Relaxed structures: Ibam Ba2ZnBi2(010) on I-42d CuGaSe2(101)

2 cells of Ba2ZnBi2(010) on 3 of CuGaSe2(101), with [001] along [11-1]; the film is strained by +4.7% and −4.3% in the plane and −0.2% along its normal. The learned potential PET-MAD placed the film on the substrate, for up to three pairs of terminations. DFT then relaxed up to 6 Å on each side of the interface, with the rest of the substrate held and the rest of the film rigid, and the same atoms of each slab alone.

The interface (32 Ba, 32 Bi, 30 Cu, 30 Ga, 60 Se and 16 Zn atoms), relaxed in r2SCAN+rVV10:
200
Lattice="-2.7971 6.1885 0 -13.9858 -6.1885 0 0 0 64.8" pbc="T T F"
Se -15.368 -0.883 6.589
Se -9.774 -0.883 6.589
Se -4.179 -0.883 6.589
Se -12.672 -3.274 7.6
Se -9.874 2.914 7.6
Se -4.28 2.914 7.6
Ga -14.379 0.838 7.777
Ga -8.784 0.838 7.777
Ga -3.19 0.838 7.777
Ga -11.201 -1.532 8.374
Ga -5.606 -1.532 8.374
Ga -2.809 4.657 8.374
Se -12.502 0.423 9.153
Se -6.907 0.423 9.153
Se -1.313 0.423 9.153
Cu -13.873 -3.852 9.593
Cu -11.076 2.336 9.593
Cu -5.482 2.336 9.593
Se -15.382 -2.083 10.29
Se -9.787 -2.083 10.29
Se -6.99 4.105 10.29
Cu -14.018 -0.21 10.906
Cu -8.424 -0.21 10.906
Cu -2.829 -0.21 10.906
Se -12.592 -4.522 11.524
Se -9.795 1.666 11.524
Se -4.201 1.666 11.524
Ga -11.189 -2.662 12.165
Ga -8.392 3.527 12.165
Ga -2.797 3.527 12.165
Se -12.609 -0.798 12.789
Se -7.015 -0.798 12.789
Se -4.217 5.39 12.789
Ga -13.986 -5.124 13.413
Ga -11.189 1.065 13.413
Ga -5.594 1.065 13.413
Se -9.79 -3.251 14.056
Se -6.993 2.938 14.056
Se -1.399 2.938 14.056
Cu -13.986 -1.397 14.66
Cu -8.392 -1.397 14.66
Cu -5.594 4.791 14.66
Se -15.363 0.466 15.284
Se -9.768 0.466 15.284
Se -4.174 0.466 15.284
Cu -11.189 -3.859 15.908
Cu -8.392 2.329 15.908
Cu -2.797 2.329 15.908
Se -12.587 -2.006 16.512
Se -6.993 -2.006 16.512
Se -4.196 4.183 16.512
Ga -11.189 -0.133 17.155
Ga -5.594 -0.133 17.155
Ga -2.797 6.055 17.155
Se -12.609 1.73 17.779
Se -7.014 1.73 17.779
Se -1.42 1.73 17.779
Ga -13.986 -2.595 18.403
Ga -8.392 -2.595 18.403
Ga -5.594 3.593 18.403
Se -15.384 -0.722 19.046
Se -9.79 -0.722 19.046
Se -4.196 -0.722 19.046
Cu -13.986 1.131 19.651
Cu -8.392 1.131 19.651
Cu -2.797 1.131 19.651
Se -12.566 -3.194 20.274
Se -9.768 2.994 20.274
Se -4.174 2.994 20.274
Cu -11.189 -1.331 20.898
Cu -5.594 -1.331 20.898
Cu -2.797 4.858 20.898
Se -12.587 0.523 21.503
Se -6.993 0.523 21.503
Se -1.399 0.523 21.503
Ga -13.986 -3.793 22.146
Ga -11.189 2.396 22.146
Ga -5.594 2.396 22.146
Se -15.406 -1.93 22.77
Se -9.812 -1.93 22.77
Se -7.014 4.259 22.77
Ga -13.986 -0.066 23.393
Ga -8.392 -0.066 23.393
Ga -2.797 -0.066 23.393
Se -12.587 -4.382 24.036
Se -9.79 1.806 24.036
Se -4.196 1.806 24.036
Cu -11.189 -2.529 24.641
Cu -8.392 3.66 24.641
Cu -2.797 3.66 24.641
Se -12.566 -0.665 25.265
Se -6.971 -0.665 25.265
Se -4.174 5.523 25.265
Cu -11.223 1.206 25.849
Cu -13.986 -5.003 25.871
Cu -5.523 1.153 25.971
Se -1.391 3.045 26.441
Se -9.784 -3.12 26.454
Se -6.956 3.046 26.462
Ga -14.006 -1.28 27.091
Ga -8.421 -1.241 27.125
Ga -5.531 4.854 27.208
Se -15.417 0.569 27.723
Se -9.797 0.671 27.675
Se -4.09 0.604 27.853
Ga -11.175 -3.73 28.334
Ga -8.41 2.562 28.323
Ga -2.588 2.479 28.456
Se -12.534 -1.789 28.922
Se -7.019 -1.747 29.06
Cu -11.547 0.342 29.138
Se -4.211 4.15 29.208
Cu -0.277 0.018 29.299
Cu -5.881 0.404 29.343
Se -10.027 -4.31 30.306
Se -7.423 1.887 30.346
Se -1.218 1.899 30.32
Cu -8.162 -2.952 30.746
Cu -5.125 2.518 30.788
Cu -13.651 -2.575 30.861
Ba -9.315 -0.035 32.374
Ba -4.699 -1.819 32.679
Ba -12.065 -5.039 32.791
Bi -12.681 -1.605 33.129
Ba -2.244 3.058 33.057
Bi -5.522 1.516 33.224
Bi -7.976 -3.167 33.332
Bi -1.39 -0.345 33.264
Zn -10.435 -2.517 34.644
Zn -11.882 0.734 34.629
Zn -3.454 0.566 34.91
Zn -4.899 3.749 34.941
Bi -11.22 -4.668 36.304
Bi -9.824 -0.297 36.253
Bi -4.326 -1.618 36.418
Bi -2.767 2.77 36.558
Ba -13.23 -1.842 36.69
Ba -0.639 0.012 36.75
Ba -6.355 1.197 36.658
Ba -7.719 -3.084 36.761
Ba -11.209 -4.643 40.019
Ba -4.216 -1.549 40.019
Ba -9.782 -0.325 40.022
Ba -2.789 2.769 40.022
Bi -7.731 -3.135 40.318
Bi -13.257 -1.831 40.315
Bi -0.738 -0.04 40.318
Bi -6.264 1.263 40.315
Zn -13.986 -4.034 41.946
Zn -6.993 -0.939 41.946
Zn -15.387 -0.943 41.956
Zn -8.394 2.152 41.956
Bi -11.85 -4.927 43.581
Bi -4.857 -1.833 43.581
Bi -9.129 -0.043 43.582
Bi -2.136 3.051 43.582
Ba -8.384 -3.42 43.875
Ba -12.6 -1.55 43.878
Ba -1.392 -0.326 43.875
Ba -5.607 1.544 43.878
Ba -11.88 -4.966 47.203
Ba -4.887 -1.872 47.203
Ba -9.111 -0.002 47.201
Ba -2.118 3.093 47.201
Bi -8.362 -3.378 47.496
Bi -12.626 -1.587 47.499
Bi -1.369 -0.284 47.496
Bi -5.633 1.507 47.499
Zn -10.492 -2.49 49.137
Zn -11.888 0.608 49.127
Zn -3.499 0.604 49.137
Zn -4.895 3.702 49.127
Bi -11.226 -4.684 50.764
Bi -4.234 -1.59 50.764
Bi -9.752 -0.286 50.762
Bi -2.759 2.808 50.762
Ba -7.705 -3.097 51.059
Ba -13.28 -1.873 51.056
Ba -0.712 -0.003 51.059
Ba -6.287 1.221 51.056
Ba -11.209 -4.643 54.382
Ba -4.216 -1.549 54.382
Ba -9.782 -0.325 54.384
Ba -2.789 2.769 54.384
Bi -7.739 -3.128 54.7
Bi -13.248 -1.835 54.699
Bi -0.746 -0.034 54.7
Bi -6.255 1.259 54.699
Zn -13.986 -4.028 56.313
Zn -15.386 -0.932 56.311
Zn -6.993 -0.934 56.313
Zn -8.393 2.162 56.311
Bi -11.86 -4.936 57.977
Bi -4.867 -1.842 57.977
Bi -9.122 -0.024 57.975
Bi -2.129 3.071 57.975
Ba -8.309 -3.379 58.199
Ba -12.681 -1.586 58.202
Ba -1.316 -0.284 58.199
Ba -5.688 1.509 58.202

The strained slab of Ibam Ba2ZnBi2(010) alone (32 Ba, 32 Bi and 16 Zn atoms), relaxed in r2SCAN+rVV10:
80
Lattice="-2.7971 6.1885 0 -13.9858 -6.1885 0 0 0 38.4" pbc="T T F"
Ba -11.842 -4.908 6.582
Ba -4.847 -1.812 6.581
Ba -9.212 -0.016 6.579
Ba -2.225 3.077 6.577
Bi -8.384 -3.364 6.798
Bi -12.666 -1.559 6.797
Bi -1.391 -0.269 6.8
Bi -5.673 1.536 6.799
Zn -11.924 0.633 8.446
Zn -10.525 -2.461 8.452
Zn -3.532 0.634 8.455
Zn -4.932 3.728 8.45
Bi -11.259 -4.648 10.082
Bi -4.267 -1.554 10.083
Bi -9.792 -0.274 10.082
Bi -2.799 2.821 10.083
Ba -7.727 -3.073 10.357
Ba -13.325 -1.85 10.355
Ba -0.732 0.023 10.357
Ba -6.335 1.244 10.356
Ba -11.234 -4.625 13.69
Ba -4.241 -1.53 13.69
Ba -9.808 -0.306 13.693
Ba -2.815 2.788 13.693
Bi -7.756 -3.116 13.989
Bi -13.283 -1.813 13.986
Bi -0.763 -0.022 13.989
Bi -6.29 1.282 13.986
Zn -14.011 -4.015 15.617
Zn -15.412 -0.924 15.627
Zn -7.018 -0.921 15.617
Zn -8.42 2.17 15.627
Bi -11.875 -4.909 17.252
Bi -4.883 -1.815 17.252
Bi -9.154 -0.025 17.253
Bi -2.161 3.07 17.253
Ba -8.41 -3.402 17.546
Ba -12.625 -1.532 17.549
Ba -1.417 -0.308 17.546
Ba -5.632 1.562 17.549
Ba -11.905 -4.948 20.874
Ba -4.913 -1.854 20.874
Ba -9.136 0.017 20.872
Ba -2.143 3.111 20.872
Bi -8.388 -3.36 21.167
Bi -12.651 -1.569 21.17
Bi -1.395 -0.266 21.167
Bi -5.658 1.525 21.17
Zn -10.518 -2.471 22.808
Zn -11.913 0.626 22.798
Zn -3.525 0.623 22.808
Zn -4.92 3.72 22.798
Bi -11.252 -4.666 24.435
Bi -4.259 -1.572 24.435
Bi -9.778 -0.268 24.433
Bi -2.785 2.827 24.433
Ba -7.73 -3.079 24.73
Ba -13.305 -1.855 24.727
Ba -0.737 0.015 24.73
Ba -6.312 1.239 24.727
Ba -11.234 -4.625 28.053
Ba -4.241 -1.53 28.053
Ba -9.808 -0.306 28.055
Ba -2.815 2.788 28.055
Bi -7.764 -3.11 28.371
Bi -13.273 -1.817 28.37
Bi -0.771 -0.015 28.371
Bi -6.28 1.277 28.37
Zn -14.011 -4.01 29.984
Zn -15.412 -0.914 29.982
Zn -7.018 -0.916 29.984
Zn -8.419 2.18 29.982
Bi -11.885 -4.918 31.648
Bi -4.892 -1.824 31.648
Bi -9.148 -0.005 31.646
Bi -2.155 3.089 31.646
Ba -8.334 -3.36 31.87
Ba -12.707 -1.567 31.873
Ba -1.341 -0.266 31.87
Ba -5.714 1.527 31.873
